Relaxed point defects in Pb2Zr2O7 (Fd-3m)

Each is one defect in a periodic cell, named by the atoms that it adds and removes. Nearby atoms may have rearranged, and its site needn't be the most stable one. Unless it was free, the lattice is the bulk crystal's, which may come from another functional.

One O vacancy (O55Pb16Zr16), relaxed in r2SCAN:
87
Lattice="0 10.7176 0 -10.7176 0 0 0 0 10.7176" pbc="T T T"
Pb -2.212 2.648 0.032
Pb -5.228 0.067 0.067
Pb -7.987 8.12 0.078
Zr -2.693 8.1 0.057
O -6.494 3.967 0.771
O -3.813 5.039 0.977
O -1.076 9.267 1.239
O -9.102 10.043 1.226
O -3.341 1.34 1.34
O -0.749 1.34 1.34
O -9.664 6.699 1.34
O -6.399 6.699 1.34
O -1.664 6.699 1.34
O -1.076 4.13 1.441
O -9.102 3.354 1.454
O -3.813 8.358 1.702
O -6.494 9.43 1.909
Pb -2.212 0.032 2.648
Pb -5.228 2.612 2.612
Pb -7.987 5.277 2.602
Zr -2.693 5.297 2.623
Zr -10.541 2.693 2.693
Pb -0.24 7.749 2.726
Zr -5.415 7.903 2.791
Zr -7.974 10.585 2.812
O -9.102 1.454 3.354
O -2.997 3.481 3.481
O -4.225 6.207 3.682
O -6.494 0.771 3.967
O -6.328 3.996 3.996
O -1.427 6.262 3.973
O -8.774 9.366 4.031
O -1.076 1.441 4.13
O -10.204 4.077 4.077
O -1.034 9.338 4.059
O -9.653 6.89 4.218
O -4.832 9.09 4.307
O -6.765 6.919 4.393
O -3.813 0.977 5.039
Pb -7.987 2.602 5.277
Zr -2.693 2.623 5.297
Pb -5.455 5.329 5.329
Zr -8.229 8.03 5.367
Pb -2.805 7.999 5.398
Zr -10.686 5.477 5.477
Zr -5.415 10.606 5.494
Pb -0.24 10.671 5.648
O -4.225 3.682 6.207
O -1.427 3.973 6.262
O -6.765 9.004 6.478
O -9.653 9.179 6.507
O -9.664 1.34 6.699
O -6.399 1.34 6.699
O -1.664 1.34 6.699
O -9.091 6.699 6.699
O -4.529 6.699 6.699
O -1.107 6.699 6.699
O -9.653 4.218 6.89
O -6.765 4.393 6.919
O -1.427 9.424 7.135
O -4.225 9.715 7.19
Pb -0.24 2.726 7.749
Zr -5.415 2.791 7.903
Zr -10.686 7.92 7.92
Zr -8.229 5.367 8.03
Pb -2.805 5.398 7.999
Pb -7.987 0.078 8.12
Zr -2.693 0.057 8.1
Pb -5.455 8.068 8.068
O -3.813 1.702 8.358
O -6.765 6.478 9.004
O -4.832 4.307 9.09
O -9.653 6.507 9.179
O -1.076 1.239 9.267
O -1.034 4.059 9.338
O -10.204 9.32 9.32
O -6.494 1.909 9.43
O -8.774 4.031 9.366
O -1.427 7.135 9.424
O -6.328 9.401 9.401
O -4.225 7.19 9.715
O -2.997 9.917 9.917
O -9.102 1.226 10.043
Zr -7.974 2.812 10.585
Zr -5.415 5.494 10.606
Pb -0.24 5.648 10.671
Zr -10.541 10.704 10.704
